Relaxed surfaces of NbGaGe (Fdd2)

Miller indices refer to the conventional cell with roughly a = 5.0 Å, b = 8.9 Å, c = 8.7 Å. A slab's termination, or an adsorbate's site, needn't be the most stable one. Unless it was free, the lattice is the bulk crystal's, which may come from another functional.

A (110) slab (8 Ga, 8 Ge and 8 Nb atoms), relaxed in r2SCAN:
24
Lattice="5.1252 0 0 0 8.6244 0 0 0 21.4083" pbc="T T F"
Ga 5.12 0.619 7.32
Ga 1.984 2.582 7.344
Ge 4.637 3.852 7.438
Ge 2.476 5.918 7.417
Nb 5.067 6.513 7.561
Nb 2.561 8.559 7.573
Nb 3.781 2.161 9.419
Nb 1.263 4.313 9.459
Ge 1.204 1.381 9.613
Ga 3.798 5.103 9.662
Ga 1.364 7.203 9.712
Ge 3.922 7.908 9.698
Ga 2.591 0.791 11.746
Ga 5.025 2.891 11.696
Ge 2.468 3.596 11.71
Ge 0.06 5.693 11.795
Nb 0.001 0.001 11.949
Nb 2.609 6.473 11.989
Nb 1.322 2.201 13.848
Nb 3.829 4.247 13.835
Ge 3.914 1.606 13.991
Ge 1.752 8.164 13.971
Ga 1.269 4.931 14.088
Ga 4.405 6.894 14.064

A (110) slab with H added as an adsorbate (16 Ga, 16 Ge, 1 H and 16 Nb atoms), relaxed in r2SCAN with the first 24 atoms held:
49
Lattice="5.1252 8.6244 0 -5.1252 8.6244 0 0 0 21.4083" pbc="T T F"
Ga -0.005 0.619 6.07
Ga -0.005 9.243 6.07
Ga -3.141 11.206 6.094
Ga 1.984 11.206 6.094
Ge -0.488 3.852 6.188
Ge -2.649 5.918 6.167
Ge 2.476 5.918 6.167
Ge -0.488 12.476 6.188
Nb -0.058 6.513 6.311
Nb -2.565 8.559 6.323
Nb 2.561 8.559 6.323
Nb -0.058 15.138 6.311
Nb 1.263 4.313 8.209
Nb -1.344 10.785 8.169
Nb 3.781 10.785 8.169
Nb 1.263 12.937 8.209
Ga -1.327 5.103 8.412
Ge -1.204 7.908 8.448
Ge 3.922 7.908 8.448
Ge -3.921 10.005 8.363
Ge 1.204 10.005 8.363
Ga -1.327 13.727 8.412
Ga -3.761 7.203 8.462
Ga 1.364 7.203 8.462
Ga -0.078 11.51 10.437
Ge 2.483 12.223 10.45
Ga -0.06 2.893 10.466
Ge 0.049 5.713 10.514
Ga -2.552 9.407 10.504
Ga 2.591 9.429 10.496
Ge -2.628 12.228 10.458
Ge 0.059 14.323 10.565
Nb -2.528 6.481 10.739
Nb 2.618 6.506 10.726
Nb 0.003 8.604 10.663
Nb -0.013 17.207 10.702
Nb -1.282 4.26 12.564
Ge -1.119 10.095 12.647
Nb 1.366 10.86 12.593
Ge 1.767 8.18 12.713
Ge 4 10.232 12.7
Nb -3.706 10.95 12.703
Nb -1.336 12.745 12.667
Ga 1.243 5.092 12.765
Ga -0.806 6.954 12.818
Ge -3.421 8.205 12.756
Ga 1.258 13.559 12.861
Ga -0.733 15.448 12.859
H -2.643 12.058 13.906

A (110) slab with H added as an adsorbate (16 Ga, 16 Ge, 1 H and 16 Nb atoms), relaxed in r2SCAN with the first 24 atoms held:
49
Lattice="5.1252 8.6244 0 -5.1252 8.6244 0 0 0 21.4083" pbc="T T F"
Ga -0.005 0.619 6.07
Ga -0.005 9.243 6.07
Ga -3.141 11.206 6.094
Ga 1.984 11.206 6.094
Ge -0.488 3.852 6.188
Ge -2.649 5.918 6.167
Ge 2.476 5.918 6.167
Ge -0.488 12.476 6.188
Nb -0.058 6.513 6.311
Nb -2.565 8.559 6.323
Nb 2.561 8.559 6.323
Nb -0.058 15.138 6.311
Nb 1.263 4.313 8.209
Nb -1.344 10.785 8.169
Nb 3.781 10.785 8.169
Nb 1.263 12.937 8.209
Ga -1.327 5.103 8.412
Ge -1.204 7.908 8.448
Ge 3.922 7.908 8.448
Ge -3.921 10.005 8.363
Ge 1.204 10.005 8.363
Ga -1.327 13.727 8.412
Ga -3.761 7.203 8.462
Ga 1.364 7.203 8.462
Ga -0.095 2.896 10.441
Ga -0.081 11.504 10.439
Ge 0.066 5.684 10.525
Ga -2.529 9.416 10.478
Ga 2.587 9.42 10.5
Ge -2.645 12.218 10.478
Ge 2.473 12.22 10.458
Ge 0.063 14.316 10.544
Nb 0.006 0.015 10.696
Nb -2.505 6.464 10.743
Nb 2.601 6.482 10.729
Nb 0.003 8.614 10.7
Nb -1.283 4.235 12.573
Nb -3.823 10.789 12.589
Nb 1.328 10.829 12.602
Ge -3.337 8.146 12.696
Ge 1.759 8.153 12.721
Ge -1.217 10.238 12.704
Ge 3.897 10.213 12.729
Nb -1.316 12.893 12.655
Ga -0.682 6.878 12.819
Ga 1.274 13.561 12.835
Ga -0.734 15.53 12.794
Ga 1.275 4.903 12.912
H 2.735 5.096 13.96

A (110) slab with N added as an adsorbate (16 Ga, 16 Ge, 1 N and 16 Nb atoms), relaxed in r2SCAN with the first 24 atoms held:
49
Lattice="5.1252 8.6244 0 -5.1252 8.6244 0 0 0 21.4083" pbc="T T F"
Ga -0.005 0.619 6.07
Ga -0.005 9.243 6.07
Ga -3.141 11.206 6.094
Ga 1.984 11.206 6.094
Ge -0.488 3.852 6.188
Ge -2.649 5.918 6.167
Ge 2.476 5.918 6.167
Ge -0.488 12.476 6.188
Nb -0.058 6.513 6.311
Nb -2.565 8.559 6.323
Nb 2.561 8.559 6.323
Nb -0.058 15.138 6.311
Nb 1.263 4.313 8.209
Nb -1.344 10.785 8.169
Nb 3.781 10.785 8.169
Nb 1.263 12.937 8.209
Ga -1.327 5.103 8.412
Ge -1.204 7.908 8.448
Ge 3.922 7.908 8.448
Ge -3.921 10.005 8.363
Ge 1.204 10.005 8.363
Ga -1.327 13.727 8.412
Ga -3.761 7.203 8.462
Ga 1.364 7.203 8.462
Ga -0.064 11.49 10.445
Ge 2.471 12.212 10.441
Ga -0.074 2.899 10.476
Ge 0.062 5.694 10.495
Ga -2.536 9.388 10.516
Ga 2.597 9.418 10.524
Ge -2.635 12.214 10.456
Ge 0.076 14.331 10.515
Nb 0.014 8.583 10.649
Nb -5.12 8.619 10.688
Nb -2.514 6.454 10.756
Nb 2.631 6.488 10.758
Nb -1.319 4.31 12.521
Ge -1.085 10.108 12.605
Nb 1.388 10.868 12.622
Nb 1.378 2.331 12.747
Ge 1.69 8.159 12.744
Ge 3.978 10.251 12.729
Nb -1.379 12.837 12.666
Ga -0.859 7.038 12.818
Ge -3.449 8.185 12.797
Ga -0.64 15.488 12.802
Ga 1.181 5.27 12.879
Ga 1.258 13.554 12.88
N 2.197 3.812 13.775

A (110) slab with N added as an adsorbate (16 Ga, 16 Ge, 1 N and 16 Nb atoms), relaxed in r2SCAN with the first 24 atoms held:
49
Lattice="5.1252 8.6244 0 -5.1252 8.6244 0 0 0 21.4083" pbc="T T F"
Ga -0.005 0.619 6.07
Ga -0.005 9.243 6.07
Ga -3.141 11.206 6.094
Ga 1.984 11.206 6.094
Ge -0.488 3.852 6.188
Ge -2.649 5.918 6.167
Ge 2.476 5.918 6.167
Ge -0.488 12.476 6.188
Nb -0.058 6.513 6.311
Nb -2.565 8.559 6.323
Nb 2.561 8.559 6.323
Nb -0.058 15.138 6.311
Nb 1.263 4.313 8.209
Nb -1.344 10.785 8.169
Nb 3.781 10.785 8.169
Nb 1.263 12.937 8.209
Ga -1.327 5.103 8.412
Ge -1.204 7.908 8.448
Ge 3.922 7.908 8.448
Ge -3.921 10.005 8.363
Ge 1.204 10.005 8.363
Ga -1.327 13.727 8.412
Ga -3.761 7.203 8.462
Ga 1.364 7.203 8.462
Ga -0.066 2.892 10.452
Ga -2.552 9.418 10.486
Ga 2.553 9.39 10.47
Ga -0.08 11.518 10.454
Ge 2.492 12.214 10.486
Ge -2.649 12.254 10.466
Ge 0.072 14.306 10.538
Ge 0.058 5.675 10.584
Nb -2.518 6.494 10.722
Nb -0.029 8.631 10.668
Nb -0.011 17.215 10.682
Nb 2.624 6.483 10.765
Ge 3.861 10.054 12.573
Nb 1.353 10.846 12.626
Nb -1.277 12.915 12.556
Nb 1.345 2.335 12.7
Nb -1.158 4.237 12.675
Ge -3.383 8.213 12.74
Ge -1.17 10.257 12.731
Ga -0.807 6.972 12.79
Ge 1.57 8.162 12.753
Ga 1.319 13.561 12.82
Ga -0.655 15.529 12.831
Ga 1.411 5.305 13.042
N 0.424 3.697 13.727

A (110) slab (16 Ga, 16 Ge and 16 Nb atoms), relaxed in r2SCAN with the first 24 atoms held:
48
Lattice="5.1252 8.6244 0 -5.1252 8.6244 0 0 0 21.4083" pbc="T T F"
Ga -0.005 0.619 6.07
Ga -0.005 9.243 6.07
Ga -3.141 11.206 6.094
Ga 1.984 11.206 6.094
Ge -0.488 3.852 6.188
Ge -2.649 5.918 6.167
Ge 2.476 5.918 6.167
Ge -0.488 12.476 6.188
Nb -0.058 6.513 6.311
Nb -2.565 8.559 6.323
Nb 2.561 8.559 6.323
Nb -0.058 15.138 6.311
Nb 1.263 4.313 8.209
Nb -1.344 10.785 8.169
Nb 3.781 10.785 8.169
Nb 1.263 12.937 8.209
Ga -1.327 5.103 8.412
Ge -1.204 7.908 8.448
Ge 3.922 7.908 8.448
Ge -3.921 10.005 8.363
Ge 1.204 10.005 8.363
Ga -1.327 13.727 8.412
Ga -3.761 7.203 8.462
Ga 1.364 7.203 8.462
Ga -0.098 2.891 10.447
Ga -0.099 11.516 10.447
Ga -2.539 9.415 10.499
Ga 2.586 9.418 10.494
Ge -2.658 12.223 10.461
Ge 2.468 12.223 10.462
Ge 0.059 5.694 10.552
Ge 0.059 14.317 10.552
Nb -2.519 6.477 10.735
Nb 2.609 6.477 10.733
Nb -0.004 8.623 10.697
Nb 5.119 8.621 10.696
Nb -1.293 4.239 12.59
Nb -3.797 10.838 12.604
Nb 1.328 10.835 12.603
Nb -1.294 12.864 12.59
Ge -3.38 8.165 12.718
Ge 1.764 8.169 12.714
Ge -1.206 10.221 12.732
Ge 3.921 10.221 12.733
Ga 1.275 4.943 12.849
Ga -0.734 6.893 12.818
Ga 1.275 13.566 12.846
Ga -0.736 15.518 12.821

A (111) slab (12 Ga, 12 Ge and 12 Nb atoms), relaxed in r2SCAN with the first 17 atoms held:
36
Lattice="5.1252 0 0 -2.5964 9.6905 0 0 0 26.5781" pbc="T T F"
Ge 4.146 1.357 6.477
Ge 2.444 3.304 7.102
Ge -1.434 7.951 7.237
Nb 1.201 8.685 7.544
Nb -0.06 3.641 7.551
Nb 1.277 0.819 8.357
Nb 2.623 5.657 8.46
Ga 0.082 6.254 8.485
Ga 3.834 1.491 8.948
Ga 1.332 3.386 9.751
Ga 2.596 8.231 9.751
Ge 3.895 4.014 10.073
Ge 0.034 8.86 10.073
Ge 0.068 1.088 11.056
Ge 1.332 5.933 11.056
Nb 2.63 1.721 11.38
Nb -1.231 6.567 11.38
Nb 0.056 3.615 12.386
Nb 1.333 8.475 12.356
Ga 2.607 4.313 12.682
Ga -1.233 9.146 12.695
Ga 3.951 1.356 13.699
Ga 0.114 6.196 13.686
Ge 1.366 2.014 14.037
Ge 2.657 6.866 13.985
Ge 3.965 3.893 14.87
Ge 0.096 8.78 14.928
Nb -2.475 9.388 15.406
Nb 1.402 4.585 15.464
Nb 2.686 1.589 16.237
Nb -1.212 6.44 16.209
Ga 1.339 7.148 16.603
Ga 0.165 2.267 16.702
Ga 3.524 4.061 17.378
Ga -0.758 8.845 17.512
Ge 4.207 0.135 17.992

A (111) slab (12 Ga, 12 Ge and 12 Nb atoms), relaxed in r2SCAN with the first 19 atoms held:
36
Lattice="5.1252 0 0 -2.5964 9.6905 0 0 0 26.5781" pbc="T T F"
Ge 4.202 0.158 6.094
Ga -0.769 8.858 6.567
Ga 3.499 4.067 6.694
Ga 0.16 2.278 7.394
Ga 1.335 7.151 7.472
Nb 2.68 1.599 7.853
Nb -1.215 6.445 7.86
Nb 1.401 4.588 8.635
Nb -2.482 9.396 8.686
Ge 0.091 8.783 9.144
Ge 3.973 3.896 9.199
Ge 1.366 1.999 10.073
Ge 2.63 6.845 10.073
Ga 3.928 1.371 10.395
Ga 0.068 6.216 10.395
Ga 2.63 4.297 11.378
Ga -1.231 9.142 11.378
Nb 0.068 3.64 11.714
Nb 1.332 8.486 11.714
Nb 2.621 1.738 12.678
Nb -1.234 6.578 12.715
Ge 0.073 1.076 12.982
Ge 1.317 5.936 13.099
Ge 3.921 4.035 14.013
Ge -0.014 8.84 14.025
Ga 1.365 3.392 14.324
Ga 2.57 8.248 14.325
Ga 3.838 1.485 15.104
Nb 2.623 5.664 15.63
Ga 0.081 6.261 15.635
Nb 1.273 0.834 15.724
Nb -0.051 3.636 16.524
Nb 1.194 8.694 16.541
Ge -1.441 7.967 16.85
Ge 2.45 3.308 16.974
Ge 4.132 1.364 17.589

A (111) slab with H added as an adsorbate (24 Ga, 24 Ge, 1 H and 24 Nb atoms), relaxed in r2SCAN with the first 34 atoms held:
73
Lattice="-2.5964 9.6905 0 -10.2504 0 0 0 0 26.5781" pbc="T T F"
Ge -6.105 1.357 6.477
Ge -0.98 1.357 6.477
Ge -7.807 3.304 7.102
Ge -2.681 3.304 7.102
Ge -11.684 7.951 7.237
Ge -6.559 7.951 7.237
Nb -9.049 8.685 7.544
Nb -3.924 8.685 7.544
Nb -10.31 3.641 7.551
Nb -5.185 3.641 7.551
Nb -8.974 0.819 8.357
Nb -3.848 0.819 8.357
Nb -7.628 5.657 8.46
Nb -2.503 5.657 8.46
Ga -10.168 6.254 8.485
Ga -5.043 6.254 8.485
Ga -6.416 1.491 8.948
Ga -1.291 1.491 8.948
Ga -8.918 3.386 9.751
Ga -3.793 3.386 9.751
Ga -7.654 8.231 9.751
Ga -2.529 8.231 9.751
Ge -6.356 4.014 10.073
Ge -1.231 4.014 10.073
Ge -10.217 8.86 10.073
Ge -5.091 8.86 10.073
Ge -10.183 1.088 11.056
Ge -5.058 1.088 11.056
Ge -8.918 5.933 11.056
Ge -3.793 5.933 11.056
Nb -7.62 1.721 11.38
Nb -2.495 1.721 11.38
Nb -11.481 6.567 11.38
Nb -6.356 6.567 11.38
Nb -10.174 3.621 12.387
Nb -5.066 3.627 12.385
Nb -8.929 8.48 12.364
Nb -3.8 8.472 12.373
Ga -7.634 4.313 12.697
Ga -2.506 4.305 12.686
Ga -6.386 9.147 12.661
Ga -11.495 9.15 12.703
Ga -6.302 1.376 13.744
Ga -1.171 1.358 13.691
Ga -10.159 6.204 13.667
Ga -5.021 6.202 13.704
Ge -8.884 1.982 14.022
Ge -3.763 2.004 13.983
Ge -7.617 6.852 14.048
Ge -2.485 6.859 13.976
Ge -1.165 3.878 14.878
Ge -6.274 3.985 14.935
Ge -10.134 8.78 14.896
Ge -5.066 8.762 14.857
Nb -8.905 4.519 15.335
Nb -3.674 4.531 15.383
Nb -12.737 9.369 15.402
Nb -7.574 9.374 15.49
Nb -2.481 1.687 16.183
Nb -11.485 6.394 16.181
Nb -7.621 1.671 16.301
Nb -6.357 6.543 16.338
Ga -3.729 7.009 16.611
Ga -10.172 2.19 16.673
Ga -4.981 2.339 16.655
Ga -8.977 6.914 16.689
Ga -7.153 4.035 17.395
Ga -1.649 4.051 17.412
Ga -10.907 8.75 17.405
Ge -5.105 9.039 17.402
H -6.199 5.316 17.903
Ge -6.162 0.339 17.997
Ga -7.335 8.13 18.207

A (111) slab with H added as an adsorbate (24 Ga, 24 Ge, 1 H and 24 Nb atoms), relaxed in r2SCAN with the first 38 atoms held:
73
Lattice="-2.5964 9.6905 0 -10.2504 0 0 0 0 26.5781" pbc="T T F"
Ge -6.049 0.158 6.094
Ge -0.923 0.158 6.094
Ga -11.02 8.858 6.567
Ga -5.894 8.858 6.567
Ga -6.751 4.067 6.694
Ga -1.626 4.067 6.694
Ga -10.091 2.278 7.394
Ga -4.965 2.278 7.394
Ga -8.915 7.151 7.472
Ga -3.79 7.151 7.472
Nb -7.57 1.599 7.853
Nb -2.445 1.599 7.853
Nb -11.465 6.445 7.86
Nb -6.34 6.445 7.86
Nb -8.85 4.588 8.635
Nb -3.725 4.588 8.635
Nb -12.732 9.396 8.686
Nb -7.607 9.396 8.686
Ge -10.16 8.783 9.144
Ge -5.035 8.783 9.144
Ge -6.277 3.896 9.199
Ge -1.152 3.896 9.199
Ge -8.885 1.999 10.073
Ge -3.759 1.999 10.073
Ge -7.62 6.845 10.073
Ge -2.495 6.845 10.073
Ga -6.322 1.371 10.395
Ga -1.197 1.371 10.395
Ga -10.183 6.216 10.395
Ga -5.058 6.216 10.395
Ga -7.62 4.297 11.378
Ga -2.495 4.297 11.378
Ga -11.481 9.142 11.378
Ga -6.356 9.142 11.378
Nb -10.183 3.64 11.714
Nb -5.058 3.64 11.714
Nb -8.918 8.486 11.714
Nb -3.793 8.486 11.714
Nb -7.626 1.726 12.679
Nb -2.505 1.735 12.681
Nb -11.486 6.57 12.709
Nb -6.359 6.576 12.724
Ge -10.176 1.07 12.986
Ge -5.052 1.071 12.991
Ge -8.936 5.939 13.097
Ge -3.808 5.939 13.106
Ge -6.323 4.029 14.011
Ge -1.2 4.03 14.015
Ge -10.272 8.821 14.022
Ge -5.133 8.85 14.023
Ga -8.874 3.394 14.32
Ga -3.756 3.398 14.314
Ga -2.573 8.234 14.306
Ga -7.685 8.255 14.326
Ga -6.417 1.473 15.115
Ga -1.284 1.492 15.109
Nb -7.616 5.653 15.623
Nb -2.494 5.67 15.636
Ga -10.159 6.253 15.573
Ga -5.036 6.262 15.643
Nb -8.981 0.824 15.704
Nb -3.839 0.862 15.731
Nb -10.284 3.634 16.522
Nb -5.158 3.636 16.521
Nb -3.901 8.689 16.538
Nb -9.097 8.693 16.58
Ge -6.588 7.98 16.801
Ge -11.651 7.951 16.871
Ge -7.778 3.285 16.961
Ge -2.65 3.295 16.953
Ge -6.081 1.364 17.604
Ge -0.948 1.354 17.592
H -10.244 8.03 17.992

A (111) slab with H added as an adsorbate (24 Ga, 24 Ge, 1 H and 24 Nb atoms), relaxed in r2SCAN with the first 34 atoms held:
73
Lattice="-2.5964 9.6905 0 -10.2504 0 0 0 0 26.5781" pbc="T T F"
Ge -6.105 1.357 6.477
Ge -0.98 1.357 6.477
Ge -7.807 3.304 7.102
Ge -2.681 3.304 7.102
Ge -11.684 7.951 7.237
Ge -6.559 7.951 7.237
Nb -9.049 8.685 7.544
Nb -3.924 8.685 7.544
Nb -10.31 3.641 7.551
Nb -5.185 3.641 7.551
Nb -8.974 0.819 8.357
Nb -3.848 0.819 8.357
Nb -7.628 5.657 8.46
Nb -2.503 5.657 8.46
Ga -10.168 6.254 8.485
Ga -5.043 6.254 8.485
Ga -6.416 1.491 8.948
Ga -1.291 1.491 8.948
Ga -8.918 3.386 9.751
Ga -3.793 3.386 9.751
Ga -7.654 8.231 9.751
Ga -2.529 8.231 9.751
Ge -6.356 4.014 10.073
Ge -1.231 4.014 10.073
Ge -10.217 8.86 10.073
Ge -5.091 8.86 10.073
Ge -10.183 1.088 11.056
Ge -5.058 1.088 11.056
Ge -8.918 5.933 11.056
Ge -3.793 5.933 11.056
Nb -7.62 1.721 11.38
Nb -2.495 1.721 11.38
Nb -11.481 6.567 11.38
Nb -6.356 6.567 11.38
Nb -10.197 3.623 12.387
Nb -5.073 3.607 12.386
Nb -8.922 8.467 12.365
Nb -3.796 8.482 12.364
Ga -7.643 4.31 12.691
Ga -2.522 4.308 12.687
Ga -11.48 9.14 12.698
Ga -6.366 9.142 12.678
Ga -6.29 1.331 13.714
Ga -1.193 1.379 13.698
Ga -10.136 6.195 13.696
Ga -5.019 6.189 13.677
Ge -8.897 2.002 14.015
Ge -3.762 2.023 14.048
Ge -7.596 6.876 13.998
Ge -2.469 6.856 13.978
Ge -6.29 3.877 14.877
Ge -1.158 3.898 14.887
Ge -5.039 8.779 14.888
Ge -10.174 8.782 14.967
Nb -3.736 4.586 15.44
Nb -12.749 9.386 15.354
Nb -8.832 4.573 15.47
Nb -7.591 9.372 15.496
Nb -7.599 1.65 16.216
Nb -11.473 6.446 16.213
Nb -6.326 6.396 16.206
Nb -2.435 1.589 16.252
Ga -8.914 7.135 16.61
Ga -3.773 7.11 16.59
Ga -10.095 2.304 16.704
Ga -4.962 2.26 16.725
Ga -6.73 4.037 17.405
Ga -1.668 4.083 17.39
Ga -5.686 8.774 17.447
Ga -11.286 8.886 17.585
Ge -8.885 9.682 17.828
Ge -0.837 0.241 18.021
H -5.73 0.014 19.261

A (111) slab with N added as an adsorbate (24 Ga, 24 Ge, 1 N and 24 Nb atoms), relaxed in r2SCAN with the first 34 atoms held:
73
Lattice="-2.5964 9.6905 0 -10.2504 0 0 0 0 26.5781" pbc="T T F"
Ge -6.105 1.357 6.477
Ge -0.98 1.357 6.477
Ge -7.807 3.304 7.102
Ge -2.681 3.304 7.102
Ge -11.684 7.951 7.237
Ge -6.559 7.951 7.237
Nb -9.049 8.685 7.544
Nb -3.924 8.685 7.544
Nb -10.31 3.641 7.551
Nb -5.185 3.641 7.551
Nb -8.974 0.819 8.357
Nb -3.848 0.819 8.357
Nb -7.628 5.657 8.46
Nb -2.503 5.657 8.46
Ga -10.168 6.254 8.485
Ga -5.043 6.254 8.485
Ga -6.416 1.491 8.948
Ga -1.291 1.491 8.948
Ga -8.918 3.386 9.751
Ga -3.793 3.386 9.751
Ga -7.654 8.231 9.751
Ga -2.529 8.231 9.751
Ge -6.356 4.014 10.073
Ge -1.231 4.014 10.073
Ge -10.217 8.86 10.073
Ge -5.091 8.86 10.073
Ge -10.183 1.088 11.056
Ge -5.058 1.088 11.056
Ge -8.918 5.933 11.056
Ge -3.793 5.933 11.056
Nb -7.62 1.721 11.38
Nb -2.495 1.721 11.38
Nb -11.481 6.567 11.38
Nb -6.356 6.567 11.38
Nb -8.919 8.467 12.349
Nb -3.797 8.482 12.344
Nb -10.2 3.621 12.394
Nb -5.066 3.637 12.402
Ga -7.638 4.307 12.691
Ga -2.514 4.321 12.688
Ga -11.486 9.155 12.692
Ga -6.357 9.152 12.706
Ga -1.172 1.342 13.716
Ga -6.296 1.375 13.693
Ga -10.168 6.218 13.683
Ga -5.021 6.225 13.684
Ge -8.865 1.982 13.978
Ge -3.755 2.007 14.032
Ge -7.597 6.852 13.982
Ge -2.48 6.886 13.988
Ge -6.265 3.934 14.944
Ge -1.162 3.89 14.887
Ge -10.129 8.742 14.878
Ge -5.012 8.794 14.98
Nb -3.705 4.596 15.377
Nb -7.589 9.378 15.356
Nb -8.86 4.576 15.481
Nb -12.682 9.41 15.479
Nb -11.418 6.446 16.193
Nb -6.321 6.47 16.199
Nb -7.606 1.636 16.271
Nb -2.483 1.633 16.274
Ga -3.757 7.14 16.606
Ga -5.003 2.412 16.697
Ga -8.855 7.102 16.65
Ga -10.245 2.181 16.854
N -8.576 3.216 17.059
Ga -1.7 4.144 17.406
Ga -10.755 8.808 17.461
Ga -6.094 8.892 17.556
Ga -6.944 4.259 17.673
Ge -5.88 0.35 17.985
Ge -3.699 9.631 17.981

A (111) slab with N added as an adsorbate (24 Ga, 24 Ge, 1 N and 24 Nb atoms), relaxed in r2SCAN with the first 38 atoms held:
73
Lattice="-2.5964 9.6905 0 -10.2504 0 0 0 0 26.5781" pbc="T T F"
Ge -6.049 0.158 6.094
Ge -0.923 0.158 6.094
Ga -11.02 8.858 6.567
Ga -5.894 8.858 6.567
Ga -6.751 4.067 6.694
Ga -1.626 4.067 6.694
Ga -10.091 2.278 7.394
Ga -4.965 2.278 7.394
Ga -8.915 7.151 7.472
Ga -3.79 7.151 7.472
Nb -7.57 1.599 7.853
Nb -2.445 1.599 7.853
Nb -11.465 6.445 7.86
Nb -6.34 6.445 7.86
Nb -8.85 4.588 8.635
Nb -3.725 4.588 8.635
Nb -12.732 9.396 8.686
Nb -7.607 9.396 8.686
Ge -10.16 8.783 9.144
Ge -5.035 8.783 9.144
Ge -6.277 3.896 9.199
Ge -1.152 3.896 9.199
Ge -8.885 1.999 10.073
Ge -3.759 1.999 10.073
Ge -7.62 6.845 10.073
Ge -2.495 6.845 10.073
Ga -6.322 1.371 10.395
Ga -1.197 1.371 10.395
Ga -10.183 6.216 10.395
Ga -5.058 6.216 10.395
Ga -7.62 4.297 11.378
Ga -2.495 4.297 11.378
Ga -11.481 9.142 11.378
Ga -6.356 9.142 11.378
Nb -10.183 3.64 11.714
Nb -5.058 3.64 11.714
Nb -8.918 8.486 11.714
Nb -3.793 8.486 11.714
Nb -7.632 1.741 12.675
Nb -2.503 1.723 12.683
Nb -11.484 6.563 12.701
Nb -6.358 6.577 12.715
Ge -10.179 1.067 12.992
Ge -5.05 1.069 12.984
Ge -8.925 5.947 13.05
Ge -3.809 5.947 13.114
Ge -6.325 4.047 14.027
Ge -1.222 4.003 13.996
Ge -10.268 8.837 14.011
Ge -5.132 8.818 14.055
Ga -8.884 3.38 14.315
Ga -3.768 3.401 14.306
Ga -2.539 8.226 14.327
Ga -7.68 8.271 14.293
Ga -6.418 1.476 15.082
Ga -1.287 1.479 15.126
Ga -10.223 6.248 15.374
Nb -2.489 5.636 15.641
Ga -5.025 6.279 15.627
Nb -8.977 0.845 15.708
Nb -3.858 0.866 15.693
Nb -7.667 5.721 15.788
Nb -10.28 3.634 16.506
Nb -5.154 3.613 16.531
Nb -8.936 8.507 16.594
Nb -3.826 8.677 16.559
Ge -11.608 7.961 16.901
Ge -7.781 3.271 16.994
Ge -2.641 3.272 16.955
Ge -6.232 8.224 17.213
N -7.756 7.09 17.285
Ge -6.108 1.3 17.543
Ge -0.881 1.365 17.605

A (111) slab (24 Ga, 24 Ge and 24 Nb atoms), relaxed in r2SCAN with the first 34 atoms held:
72
Lattice="-2.5964 9.6905 0 -10.2504 0 0 0 0 26.5781" pbc="T T F"
Ge -6.105 1.357 6.477
Ge -0.98 1.357 6.477
Ge -7.807 3.304 7.102
Ge -2.681 3.304 7.102
Ge -11.684 7.951 7.237
Ge -6.559 7.951 7.237
Nb -9.049 8.685 7.544
Nb -3.924 8.685 7.544
Nb -10.31 3.641 7.551
Nb -5.185 3.641 7.551
Nb -8.974 0.819 8.357
Nb -3.848 0.819 8.357
Nb -7.628 5.657 8.46
Nb -2.503 5.657 8.46
Ga -10.168 6.254 8.485
Ga -5.043 6.254 8.485
Ga -6.416 1.491 8.948
Ga -1.291 1.491 8.948
Ga -8.918 3.386 9.751
Ga -3.793 3.386 9.751
Ga -7.654 8.231 9.751
Ga -2.529 8.231 9.751
Ge -6.356 4.014 10.073
Ge -1.231 4.014 10.073
Ge -10.217 8.86 10.073
Ge -5.091 8.86 10.073
Ge -10.183 1.088 11.056
Ge -5.058 1.088 11.056
Ge -8.918 5.933 11.056
Ge -3.793 5.933 11.056
Nb -7.62 1.721 11.38
Nb -2.495 1.721 11.38
Nb -11.481 6.567 11.38
Nb -6.356 6.567 11.38
Nb -10.197 3.618 12.388
Nb -5.072 3.618 12.387
Nb -8.921 8.479 12.357
Nb -3.796 8.478 12.357
Ga -7.644 4.313 12.686
Ga -2.52 4.314 12.686
Ga -11.486 9.145 12.695
Ga -6.36 9.146 12.697
Ga -6.301 1.358 13.699
Ga -1.174 1.355 13.7
Ga -10.139 6.198 13.687
Ga -5.011 6.198 13.686
Ge -8.883 2.019 14.038
Ge -3.758 2.018 14.038
Ge -7.594 6.866 13.982
Ge -2.469 6.87 13.986
Ge -6.284 3.895 14.873
Ge -1.161 3.896 14.873
Ge -10.154 8.785 14.925
Ge -5.029 8.784 14.93
Nb -12.725 9.392 15.411
Nb -7.601 9.393 15.404
Nb -8.849 4.589 15.461
Nb -3.724 4.593 15.465
Nb -7.563 1.596 16.237
Nb -2.44 1.595 16.238
Nb -11.464 6.441 16.21
Nb -6.337 6.44 16.209
Ga -8.909 7.15 16.601
Ga -3.787 7.155 16.606
Ga -10.086 2.268 16.706
Ga -4.96 2.273 16.707
Ga -6.736 4.064 17.381
Ga -1.602 4.062 17.382
Ga -10.993 8.842 17.506
Ga -5.893 8.851 17.512
Ge -6.038 0.144 17.995
Ge -0.927 0.129 17.99
